Relaxed surfaces of NaPd5Si2 (I4/mmm)

Miller indices refer to the conventional cell with roughly a = 4.1 Å, c = 13.8 Å. A slab's termination, or an adsorbate's site, needn't be the most stable one. Unless it was free, the lattice is the bulk crystal's, which may come from another functional.

A (001) slab (2 Na, 10 Pd and 4 Si atoms), relaxed in r2SCAN with the first 6 atoms held:
16
Lattice="4.1165 0 0 0 4.1165 0 0 0 26.6913" pbc="T T F"
Pd 0 0 12.313
Na 2.058 2.058 12.313
Pd 2.058 0 14.378
Pd 0 2.058 14.378
Si 0 0 15.761
Si 2.058 2.058 15.833
Pd 2.058 0 7.432
Pd 0 2.058 7.432
Si 0 0 8.813
Si 2.058 2.058 8.8
Pd 2.058 0 10.27
Pd 0 2.058 10.27
Pd 2.058 0 17.208
Pd 0 2.058 17.208
Pd 2.058 2.058 19.036
Na 0 0 19.612

A (101) slab (6 Na, 30 Pd and 12 Si atoms), relaxed in r2SCAN:
48
Lattice="7.5519 0 0 2.2439 7.9213 0 0 0 26.6636" pbc="T T F"
Na 7.503 0.019 7.231
Pd 2.559 1.439 8.169
Pd 3.673 5.353 8.163
Si 4.497 3.005 8.379
Si 5.544 6.986 8.353
Pd 6.266 4.661 8.831
Pd 5.117 0.672 8.856
Pd 7.559 2.145 9.346
Pd 8.696 6.087 9.349
Pd 2.475 3.581 9.978
Pd 3.592 7.536 9.958
Si 3.238 1.223 10.401
Si 4.404 5.168 10.377
Pd 5.109 2.827 10.816
Pd 6.217 6.799 10.805
Na 6.444 0.309 11.336
Na 7.563 4.281 11.34
Pd 1.346 1.754 11.945
Pd 2.484 5.718 11.935
Si 3.25 3.358 12.332
Si 4.373 7.32 12.335
Pd 3.969 1.013 12.789
Pd 5.096 4.977 12.782
Pd 6.43 2.457 13.332
Pd 7.552 6.418 13.332
Pd 1.339 3.901 13.874
Pd 2.456 7.858 13.882
Si 2.058 1.556 14.332
Si 3.179 5.516 14.328
Pd 3.962 3.16 14.719
Pd 5.067 7.117 14.728
Na 5.297 0.633 15.323
Na 6.416 4.606 15.327
Pd 7.751 2.087 15.848
Pd 8.887 6.036 15.858
Si 2.07 3.691 16.262
Si 3.148 7.667 16.286
Pd 2.833 1.333 16.685
Pd 3.96 5.299 16.706
Pd 5.301 2.769 17.318
Pd 6.408 6.748 17.315
Pd 6.594 0.253 17.833
Pd 7.743 4.243 17.808
Si 0.811 1.909 18.284
Si 2.008 5.849 18.31
Pd 2.749 3.475 18.494
Pd 3.879 7.483 18.501
Na 5.357 4.895 19.433

A (100) slab (5 Na, 25 Pd and 10 Si atoms), relaxed in r2SCAN:
40
Lattice="4.1165 0 0 0 13.9367 0 0 0 23.053" pbc="T T F"
Na 0 0 7.058
Si 0 3.65 7.345
Si 0 10.287 7.345
Pd 2.058 2.247 7.496
Pd 2.058 4.986 7.485
Pd 2.058 8.95 7.485
Pd 2.058 11.689 7.496
Pd 0 6.968 7.608
Pd 2.058 0 9.27
Pd 0 2.04 9.436
Pd 0 11.897 9.436
Si 2.058 3.484 9.481
Pd 0 4.904 9.533
Na 2.058 6.968 9.543
Pd 0 9.033 9.533
Si 2.058 10.453 9.481
Na 0 0 11.526
Pd 2.058 2.027 11.526
Si 0 3.43 11.526
Pd 2.058 4.887 11.526
Pd 0 6.968 11.526
Pd 2.058 9.049 11.526
Si 0 10.507 11.526
Pd 2.058 11.909 11.526
Pd 0 4.904 13.519
Na 2.058 6.968 13.51
Pd 0 9.033 13.519
Pd 0 2.04 13.617
Si 2.058 3.484 13.572
Si 2.058 10.453 13.572
Pd 0 11.897 13.617
Pd 2.058 0 13.783
Pd 0 6.968 15.445
Pd 2.058 2.247 15.557
Pd 2.058 4.986 15.568
Pd 2.058 8.95 15.568
Pd 2.058 11.689 15.557
Si 0 3.65 15.708
Si 0 10.287 15.708
Na 0 0 15.995

A (114) slab (5 Na, 25 Pd and 10 Si atoms), relaxed in r2SCAN:
40
Lattice="5.8216 0 0 2.9108 9.0801 0 0 0 24.1698" pbc="T T F"
Na 5.825 3.565 6.999
Pd 1.49 0.96 7.55
Pd 4.338 0.961 7.55
Si 5.825 8.144 7.667
Si 2.914 8.192 7.707
Pd 2.915 3.547 7.758
Pd 4.343 6.146 7.815
Pd 7.305 6.146 7.815
Pd 5.823 1.68 9.798
Si 2.913 6.166 9.821
Si 5.823 6.218 9.816
Pd 4.371 8.191 9.768
Pd 7.278 8.191 9.768
Na 2.912 1.643 9.892
Pd 1.433 4.176 10.017
Pd 4.39 4.177 10.016
Pd 4.362 6.275 11.894
Pd 7.281 6.275 11.893
Si 2.911 4.311 12.102
Si 5.822 4.268 12.068
Na 2.911 8.829 12.085
Pd 5.822 8.829 12.085
Pd 1.451 2.303 12.277
Pd 4.37 2.304 12.276
Pd 1.478 4.402 14.153
Pd 4.342 4.401 14.153
Si 5.82 2.412 14.349
Na 5.82 6.936 14.277
Pd 1.454 0.388 14.402
Pd 4.361 0.388 14.401
Si 2.909 2.361 14.353
Pd 2.909 6.898 14.372
Pd 1.427 2.432 16.355
Pd 4.389 2.432 16.355
Pd 5.818 5.032 16.412
Si 2.908 0.434 16.503
Si 5.819 0.386 16.463
Pd 4.394 7.618 16.62
Pd 7.242 7.618 16.62
Na 2.907 5.013 17.17

A (001) slab (8 Na, 40 Pd and 16 Si atoms), relaxed in r2SCAN:
64
Lattice="5.8216 0 0 0 11.6432 0 0 0 28.7567" pbc="T T F"
Na 2.911 3.024 7.15
Na 0 11.53 7.15
Pd 2.911 0.048 7.698
Pd 0 2.863 7.698
Pd 1.455 1.455 9.515
Pd 4.366 1.455 9.515
Pd 1.446 4.365 9.494
Pd 4.376 4.365 9.494
Pd 1.455 7.277 9.471
Pd 4.366 7.277 9.471
Pd 1.465 10.189 9.494
Pd 4.356 10.189 9.494
Si 2.911 5.831 10.839
Si 0 8.723 10.839
Si 0 2.917 10.897
Si 2.911 2.94 10.934
Si 0 5.854 10.885
Si 2.911 8.7 10.885
Si 0 11.614 10.934
Si 2.911 11.637 10.897
Pd 1.455 1.455 12.309
Pd 4.366 1.455 12.309
Pd 1.451 4.393 12.319
Pd 4.371 4.393 12.319
Pd 1.455 7.277 12.335
Pd 4.366 7.277 12.335
Pd 1.46 10.161 12.319
Pd 4.362 10.161 12.319
Pd 0 0 14.358
Na 0 2.912 14.369
Pd 2.911 2.911 14.358
Pd 0 5.821 14.399
Na 2.911 5.82 14.387
Na 0 8.734 14.387
Pd 2.911 8.733 14.399
Na 2.911 11.642 14.369
Pd 1.455 1.455 16.422
Pd 4.366 1.455 16.422
Pd 1.46 4.34 16.438
Pd 4.362 4.34 16.438
Pd 1.455 7.277 16.447
Pd 4.366 7.277 16.447
Pd 1.451 10.214 16.438
Pd 4.371 10.214 16.438
Si 0 5.792 17.823
Si 2.911 8.762 17.823
Si 0 0.033 17.872
Si 2.911 0.009 17.918
Si 0 2.902 17.918
Si 2.911 2.878 17.872
Si 2.911 5.816 17.859
Si 0 8.738 17.859
Pd 1.455 7.277 19.241
Pd 4.366 7.277 19.241
Pd 1.455 1.455 19.286
Pd 4.366 1.455 19.286
Pd 1.465 4.368 19.263
Pd 4.356 4.368 19.263
Pd 1.446 10.186 19.263
Pd 4.376 10.186 19.263
Pd 2.911 5.869 21.059
Pd 0 8.685 21.059
Na 0 5.708 21.606
Na 2.911 8.846 21.606
